Relaxed structures from a DFT study of Al substituting for Ni at the (101) twin boundary in MnP-type NiSi

They can include metastable forms and reference structures, such as a clean host or a free molecule. Learned potentials proposed many of the starting structures, and made any amorphous part.

A bicrystal and its third vector (1 Al, 111 Ni and 112 Si atoms), relaxed in r2SCAN:
224
Lattice="6.6893 7.5588 -0.0011 -6.6893 7.5588 -0.0077 0.0131 -0.0157 26.7015" pbc="T T T"
Si -4.183 5.129 0.21
Si 2.511 5.124 0.209
Si -0.837 4.468 0.301
Ni -2.247 6.388 0.345
Ni 0.576 6.387 0.344
Ni 4.445 6.388 0.347
Si -0.837 12.025 0.29
Ni 0.57 13.947 0.346
Ni -2.639 4.14 1.7
Ni 0.964 4.141 1.699
Ni -2.633 11.698 1.693
Ni 0.96 11.698 1.701
Si 0.839 1.823 1.821
Ni -4.186 7.775 1.77
Ni 2.511 7.776 1.781
Si -2.514 9.378 1.812
Si 0.842 9.38 1.821
Si 4.176 9.382 1.821
Ni -0.834 7.816 1.899
Ni 5.852 7.818 1.911
Si -2.509 6.308 2.584
Si 0.835 6.306 2.585
Si 4.186 6.304 2.588
Si 0.829 13.863 2.586
Si -0.836 4.372 3.189
Si -0.837 11.928 3.194
Si 2.511 4.405 3.317
Si 2.504 11.961 3.317
Si -4.183 8.862 3.818
Si 2.509 8.864 3.831
Si -0.836 1.305 3.888
Si -0.838 8.86 3.875
Ni -2.502 2.869 4.023
Ni 0.832 2.869 4.022
Ni -2.505 10.424 4.017
Ni 0.828 10.424 4.027
Ni -4.185 6.609 4.134
Ni -0.838 6.574 4.136
Ni 2.51 6.611 4.137
Ni -0.835 14.134 4.137
Ni -5.848 8.211 5.446
Ni -2.516 8.208 5.444
Ni -0.834 4.364 5.494
Ni 2.51 4.369 5.546
Ni 0.838 8.212 5.456
Ni 4.177 8.214 5.452
Ni -0.839 11.926 5.503
Ni 2.506 11.919 5.543
Si -2.509 5.94 5.678
Si 0.833 5.95 5.687
Si 4.183 5.955 5.699
Si 0.836 13.51 5.701
Si -2.506 2.856 6.292
Si 0.839 2.857 6.29
Si -2.505 10.413 6.282
Si 0.827 10.417 6.295
Si -4.187 8.486 7.014
Si -0.839 8.482 7.015
Si 2.509 8.482 7.022
Si 5.857 8.479 7.021
Si -0.83 5.388 7.628
Si -0.845 12.952 7.645
Si -4.207 5.383 7.669
Si 2.529 5.399 7.668
Ni -5.859 6.971 7.833
Ni -2.519 6.972 7.776
Ni 0.838 6.98 7.805
Ni 4.187 6.981 7.819
Ni -0.832 3.125 7.858
Ni 2.523 3.138 7.864
Ni -0.844 10.691 7.862
Ni 2.5 10.685 7.866
Ni -2.499 4.738 9.175
Ni 0.85 4.773 9.184
Ni 4.217 4.758 9.249
Ni 0.772 12.338 9.232
Ni -4.174 8.465 9.274
Ni -0.851 8.498 9.283
Ni 2.502 8.476 9.282
Ni 5.867 8.469 9.288
Si 0.851 2.479 9.416
Si 0.825 10.049 9.444
Si 4.187 10.025 9.438
Si -2.522 10.055 9.477
Si -2.488 6.937 10
Si -5.817 6.966 10.128
Si 0.782 6.989 10.08
Si 4.192 6.956 10.081
Si -4.183 5.047 10.73
Si -0.82 5.056 10.736
Si 2.496 5.092 10.777
Si -0.86 12.587 11.001
Ni 0.847 3.526 11.404
Ni -2.489 3.572 11.441
Si 2.52 9.558 11.445
Ni 0.868 11.115 11.427
Si -0.818 1.991 11.452
Si -4.209 9.486 11.48
Si -0.827 9.572 11.51
Ni -2.587 11.108 11.523
Ni -4.008 7.204 11.626
Ni -0.954 7.235 11.627
Ni 2.485 7.272 11.584
Ni 5.856 7.252 11.611
Ni -4.293 4.922 12.99
Ni -0.645 4.913 12.989
Ni 2.138 4.953 13.012
Si -5.773 6.868 13.022
Si 4.169 7.692 13.022
Si 0.799 6.846 13.08
Si -2.47 6.356 13.158
Al -2.197 12.578 13.425
Si -2.494 2.907 13.54
Si -2.49 9.92 13.507
Si 0.873 3.07 13.618
Si 0.832 10.697 13.613
Ni -0.606 1.193 13.679
Ni -4.404 8.712 13.691
Ni -0.562 8.745 13.689
Ni 2.283 8.769 13.676
Ni 2.697 3.423 15.035
Ni -0.969 10.99 15.04
Ni -0.872 3.415 15.08
Ni 2.583 10.977 15.082
Si -4.161 5.723 15.162
Si -0.82 5.726 15.173
Si 2.509 5.731 15.205
Ni 4.264 7.225 15.191
Ni -5.858 7.254 15.234
Ni -2.489 7.339 15.175
Ni 0.844 7.311 15.268
Si -0.75 13.224 15.384
Si -0.804 1.254 15.947
Si -4.173 8.793 15.928
Si -0.814 8.813 15.946
Si 2.541 8.786 15.93
Si 0.889 3.172 16.569
Si 0.835 10.728 16.583
Si -2.485 3.128 16.651
Si -2.493 10.7 16.698
Si -2.481 6.235 17.201
Si 0.855 6.24 17.244
Si 4.203 6.211 17.266
Si 0.881 13.794 17.284
Ni -0.811 4.672 17.388
Ni 2.513 4.666 17.407
Ni 2.542 12.227 17.39
Ni -5.826 8.511 17.485
Ni -2.495 8.49 17.49
Ni 0.865 8.52 17.502
Ni 4.205 8.484 17.491
Ni -0.797 12.204 17.454
Ni -4.145 6.882 18.829
Ni -0.817 6.879 18.824
Ni 2.532 6.881 18.834
Ni -2.484 3.168 18.896
Ni 0.864 3.169 18.872
Ni 5.879 6.882 18.859
Ni -2.486 10.732 18.919
Ni 0.86 10.726 18.882
Si -4.157 9.146 19.048
Si 2.532 9.148 19.046
Si -0.807 1.583 19.051
Si -0.812 9.136 19.056
Si -0.811 4.671 19.661
Si 2.523 4.681 19.678
Si -0.804 12.229 19.709
Si 2.538 12.235 19.662
Si -5.822 6.606 20.413
Si -2.476 6.603 20.408
Si 0.851 6.609 20.403
Si 4.206 6.604 20.413
Si 0.861 2.145 21.004
Si -2.482 9.694 21.02
Si 0.861 9.701 21.01
Si 4.207 9.696 21.007
Ni -2.485 4.4 21.24
Ni 0.857 4.405 21.241
Ni -4.156 8.112 21.153
Ni -0.81 8.114 21.193
Ni 2.533 8.113 21.154
Ni 5.881 8.118 21.195
Ni -2.498 11.96 21.248
Ni 0.883 11.962 21.251
Ni -0.813 2.762 22.559
Ni -0.808 10.327 22.556
Ni -4.161 10.36 22.561
Ni 2.537 10.358 22.566
Ni -5.828 6.615 22.68
Ni -2.476 6.618 22.675
Ni 0.852 6.617 22.673
Ni 4.209 6.614 22.678
Si -0.814 5.051 22.817
Si -0.808 12.613 22.81
Si -4.148 5.052 22.876
Si 2.527 5.054 22.875
Si -4.156 8.154 23.38
Si 2.534 8.152 23.384
Si -0.81 8.121 23.5
Si 5.878 8.116 23.503
Si 0.854 2.493 24.116
Si -2.481 10.057 24.108
Si 0.862 10.055 24.117
Si 4.211 10.052 24.117
Ni -0.81 4.008 24.794
Ni -0.81 11.565 24.785
Ni 2.53 3.966 24.922
Si -2.487 5.572 24.881
Si 0.865 5.572 24.879
Si 4.201 5.568 24.883
Ni 2.536 11.525 24.924
Si 0.868 13.128 24.883
Ni -5.703 7.888 24.994
Ni -2.608 7.89 24.993
Ni 0.989 7.889 25.001
Ni 4.08 7.887 25.002
Ni -2.221 10.136 26.348
Ni -2.219 2.578 26.357
Ni 0.598 2.577 26.356
Si -0.81 8.216 26.396
Si 5.878 8.216 26.404
Ni 0.601 10.136 26.356
Si -4.156 8.874 26.485
Si 2.535 8.875 26.494

A bicrystal and its third vector (112 Ni and 112 Si atoms), relaxed in r2SCAN:
224
Lattice="6.6893 7.5588 0 -6.6893 7.5588 0 0 0 26.648" pbc="T T T"
Si -4.18 5.128 0.208
Si 2.509 5.128 0.208
Si -0.837 4.464 0.3
Ni -2.244 6.385 0.344
Ni 0.572 6.385 0.344
Ni 4.446 6.385 0.344
Si -0.837 12.023 0.3
Ni 0.572 13.944 0.344
Ni -2.636 4.137 1.7
Ni 0.963 4.137 1.699
Ni -2.636 11.696 1.7
Ni 0.963 11.696 1.699
Si 0.841 1.82 1.822
Ni -4.182 7.774 1.778
Ni 2.507 7.774 1.778
Si -2.514 9.378 1.822
Si 0.841 9.379 1.822
Si 4.176 9.378 1.822
Ni -0.835 7.816 1.908
Ni 5.854 7.816 1.908
Si -2.505 6.304 2.584
Si 0.832 6.302 2.584
Si 4.184 6.304 2.584
Si 0.832 13.861 2.584
Si -0.836 4.368 3.194
Si -0.836 11.926 3.194
Si 2.508 4.402 3.315
Si 2.508 11.961 3.315
Si -4.181 8.86 3.83
Si 2.508 8.86 3.83
Si -0.836 1.301 3.885
Si -0.836 8.86 3.885
Ni -2.504 2.864 4.027
Ni 0.831 2.865 4.026
Ni -2.504 10.423 4.027
Ni 0.831 10.424 4.026
Ni -4.182 6.609 4.132
Ni -0.835 6.573 4.138
Ni 2.507 6.609 4.132
Ni -0.835 14.132 4.138
Ni -0.836 4.362 5.501
Ni 2.508 4.361 5.542
Ni -5.848 8.212 5.458
Ni -2.513 8.209 5.455
Ni 0.841 8.212 5.458
Ni 4.176 8.209 5.455
Ni -0.836 11.921 5.501
Ni 2.508 11.92 5.542
Si -2.507 5.944 5.679
Si 4.182 5.944 5.679
Si 0.835 5.95 5.691
Si 0.835 13.509 5.691
Si -2.506 2.852 6.294
Si 0.833 2.858 6.297
Si -2.506 10.411 6.294
Si 0.833 10.417 6.297
Si -4.184 8.487 7.03
Si -0.833 8.48 7.027
Si 2.506 8.487 7.03
Si 5.856 8.48 7.027
Si -4.182 5.394 7.645
Si -0.835 5.388 7.633
Si 2.507 5.394 7.645
Si -0.835 12.947 7.633
Ni -5.853 6.976 7.823
Ni -2.508 6.977 7.782
Ni 0.836 6.976 7.823
Ni 4.181 6.977 7.782
Ni -0.841 3.127 7.866
Ni 2.513 3.129 7.869
Ni -0.841 10.685 7.866
Ni 2.513 10.688 7.869
Ni -2.507 4.729 9.192
Ni 4.182 4.729 9.192
Ni 0.835 4.765 9.186
Ni 0.835 12.324 9.186
Ni -4.186 8.474 9.297
Ni -0.831 8.473 9.298
Ni 2.504 8.474 9.297
Ni 5.859 8.473 9.298
Si 0.836 2.478 9.439
Si 0.836 10.037 9.439
Si -2.508 10.037 9.494
Si 4.181 10.037 9.494
Si -2.508 6.936 10.009
Si 4.182 6.936 10.009
Si -5.853 6.971 10.13
Si 0.836 6.971 10.13
Si -4.184 5.034 10.74
Si -0.832 5.036 10.74
Si 2.505 5.034 10.74
Si -0.832 12.595 10.74
Ni 0.835 3.522 11.416
Ni 0.835 11.081 11.416
Si -0.841 1.959 11.502
Ni -2.507 3.564 11.546
Si -4.176 9.519 11.502
Si -0.841 9.518 11.502
Si 2.514 9.519 11.502
Ni -2.507 11.123 11.546
Ni -4.053 7.201 11.624
Ni -0.963 7.201 11.625
Ni 2.636 7.201 11.624
Ni 5.726 7.201 11.625
Ni -0.572 4.953 12.98
Ni 2.244 4.953 12.98
Si -5.853 6.874 13.024
Si 0.837 6.874 13.024
Ni -0.572 12.512 12.98
Ni 2.244 12.512 12.98
Si -2.509 6.21 13.116
Si 4.18 6.21 13.116
Si -2.509 9.989 13.532
Si 4.18 9.989 13.532
Si 0.837 3.095 13.624
Si 0.837 10.654 13.624
Ni -0.572 1.174 13.668
Ni -4.446 8.732 13.668
Ni -0.572 8.733 13.668
Ni 2.244 8.732 13.668
Ni -0.963 3.422 15.023
Ni 2.636 3.422 15.024
Ni -0.963 10.981 15.023
Ni 2.636 10.981 15.024
Si -4.176 5.74 15.146
Si -0.841 5.739 15.146
Si 2.514 5.74 15.146
Ni -2.507 7.344 15.102
Ni 4.182 7.344 15.102
Si -0.841 13.297 15.146
Ni -5.854 7.301 15.232
Ni 0.835 7.301 15.232
Si -0.832 1.257 15.908
Si -4.184 8.814 15.908
Si -0.832 8.815 15.908
Si 2.505 8.814 15.908
Si 0.836 3.191 16.518
Si 0.836 10.75 16.518
Si -2.508 3.157 16.639
Si -2.508 10.716 16.639
Si -2.508 6.257 17.154
Si 0.836 6.258 17.209
Si 4.181 6.257 17.154
Si 0.836 13.817 17.209
Ni -0.831 4.694 17.35
Ni 2.504 4.694 17.351
Ni -0.831 12.253 17.35
Ni 2.504 12.253 17.351
Ni 0.835 0.986 17.462
Ni -2.507 8.509 17.456
Ni 0.835 8.544 17.462
Ni 4.182 8.509 17.456
Ni 0.836 3.197 18.825
Ni -4.176 6.909 18.779
Ni -0.841 6.906 18.782
Ni 2.513 6.909 18.779
Ni 5.848 6.906 18.782
Ni 0.836 10.755 18.825
Ni -2.508 3.198 18.866
Ni -2.508 10.757 18.866
Si -0.835 1.608 19.015
Si -4.182 9.174 19.003
Si -0.835 9.167 19.015
Si 2.507 9.174 19.003
Si -0.833 4.701 19.621
Si 2.506 4.707 19.618
Si -0.833 12.26 19.621
Si 2.506 12.266 19.618
Si -5.856 6.638 20.351
Si -2.506 6.631 20.354
Si 0.833 6.638 20.351
Si 4.184 6.631 20.354
Si 0.835 2.171 20.957
Si -2.507 9.723 20.969
Si 0.835 9.73 20.957
Si 4.182 9.723 20.969
Ni -4.181 8.141 21.106
Ni -0.836 8.142 21.147
Ni 2.508 8.141 21.106
Ni 5.853 8.142 21.147
Ni -2.513 4.43 21.193
Ni 0.841 4.432 21.19
Ni -2.513 11.988 21.193
Ni 0.841 11.991 21.19
Ni -0.835 2.794 22.51
Ni -4.182 10.388 22.516
Ni -0.835 10.353 22.51
Ni 2.507 10.388 22.516
Ni -5.859 6.644 22.622
Ni -2.504 6.644 22.621
Ni 0.831 6.644 22.622
Ni 4.186 6.644 22.621
Si -4.181 5.081 22.818
Si -0.836 5.08 22.763
Si 2.508 5.081 22.818
Si -0.836 12.639 22.763
Si -4.182 8.181 23.333
Si 2.508 8.181 23.333
Si -0.836 8.147 23.454
Si 5.853 8.147 23.454
Si 0.832 2.523 24.064
Si -2.505 10.083 24.064
Si 0.832 10.082 24.064
Si 4.184 10.083 24.064
Ni -0.835 4.037 24.74
Ni -0.835 11.596 24.74
Si -2.514 5.598 24.826
Si 0.841 5.6 24.826
Si 4.176 5.598 24.826
Si 0.841 13.159 24.826
Ni 2.507 3.995 24.87
Ni -5.726 7.916 24.949
Ni -2.636 7.917 24.948
Ni 0.963 7.916 24.949
Ni 4.053 7.917 24.948
Ni 2.507 11.553 24.87
Ni -2.244 2.606 26.304
Ni 0.572 2.606 26.304
Si -0.837 8.243 26.348
Si 5.853 8.243 26.348
Ni -2.244 10.165 26.304
Ni 0.572 10.164 26.304
Si -4.18 8.908 26.44
Si 2.509 8.908 26.44
